Relaxed structures from a DFT study of the reaction H2* → 2 H* on Si-terminated tetragonal MoSi2(112) precovered with 14.5 O per nm²

They can include metastable forms and reference structures, such as a clean host or a free molecule. Learned potentials proposed many of the starting structures, and made any amorphous part.

A slab (Mo24O18Si60), relaxed in rev-vdW-DF2 with the first 48 atoms held:
102
Lattice="12.8556 0 0 -3.222 9.6417 0 0 0 25" pbc="T T F"
Si 3.178 3.18 6
Si 9.606 3.18 6
Si -0.039 6.394 6
Si 6.389 6.394 6
Si 3.172 9.608 6
Si 9.6 9.608 6
Si 5.609 2.397 6.673
Si 12.036 2.397 6.673
Si 2.392 5.611 6.673
Si 8.82 5.611 6.673
Si -0.825 8.825 6.673
Si 5.603 8.825 6.673
Mo 1.581 1.583 7.321
Mo 8.009 1.583 7.321
Mo 4.793 4.797 7.321
Mo 11.22 4.797 7.321
Mo 1.576 8.011 7.321
Mo 8.004 8.011 7.321
Si 3.982 0.769 7.968
Si 10.41 0.769 7.968
Si 0.765 3.983 7.968
Si 7.193 3.983 7.968
Si 3.977 7.197 7.968
Si 10.404 7.197 7.968
Si 3.196 3.199 8.641
Si 9.624 3.199 8.641
Si -0.02 6.413 8.641
Si 6.407 6.413 8.641
Si 3.191 9.627 8.641
Si 9.619 9.627 8.641
Mo 5.597 2.385 9.289
Mo 12.024 2.385 9.289
Mo 2.38 5.599 9.289
Mo 8.808 5.599 9.289
Mo -0.836 8.813 9.289
Mo 5.591 8.813 9.289
Si 1.57 1.571 9.937
Si 7.997 1.571 9.937
Si 4.781 4.785 9.937
Si 11.209 4.785 9.937
Si 1.564 7.999 9.937
Si 7.992 7.999 9.937
Si 4 0.787 10.609
Si 10.428 0.787 10.609
Si 0.784 4.001 10.609
Si 7.212 4.001 10.609
Si 3.995 7.215 10.609
Si 10.423 7.215 10.609
Mo 9.603 3.194 11.194
Mo -0.026 6.411 11.166
Mo 6.397 6.42 11.223
Mo 3.204 9.619 11.188
Mo 9.624 9.621 11.242
Mo 3.183 3.192 11.355
Si 5.644 2.305 11.924
Si 11.991 2.446 12.012
Si 8.773 5.588 11.961
Si 2.281 5.654 11.988
Si -0.81 8.719 12.019
Si 5.595 8.832 12.179
Si 1.697 1.413 12.492
Si 8.139 1.654 12.538
Si -1.586 4.903 12.497
Si 4.827 4.907 12.508
Si 1.639 8.069 12.451
Si 8.024 8.129 12.646
Mo 3.91 7.239 13.14
Mo 10.444 7.177 13.08
Mo 4.095 0.674 13.178
Mo 10.472 0.866 13.223
Mo 7.149 3.974 13.193
Mo 0.661 4.105 13.233
Si 3.001 3.138 13.894
O 1.525 2.202 14.044
O 8.578 7.424 14.264
Si 5.815 2.351 14.403
Si 3.839 9.122 14.614
Si 9.019 4.069 14.721
Si -1.42 8.757 14.735
O 5.925 0.701 14.77
O 2.356 4.403 14.778
O 6.556 5.414 14.802
O -0.012 9.534 14.831
O 4.194 2.5 14.865
O 10.337 3.146 14.977
Si 2.783 6.037 15.044
Si 5.218 6.489 15.016
O -1.188 7.091 14.987
Si -0.038 5.854 15.081
Si -0.844 3.478 15.223
Si 7.8 6.417 15.267
Si 12.109 0.652 15.42
Si 6.543 9.299 15.377
O 1.348 6.531 15.707
O -2.609 9.362 15.678
O 6.555 7.475 15.824
O 4.936 9.517 15.802
O 8.9 5.349 15.856
O -0.382 2.144 16.041
O 4.109 5.933 16.124
O -0.742 4.823 16.189
O 10.919 0.061 16.48
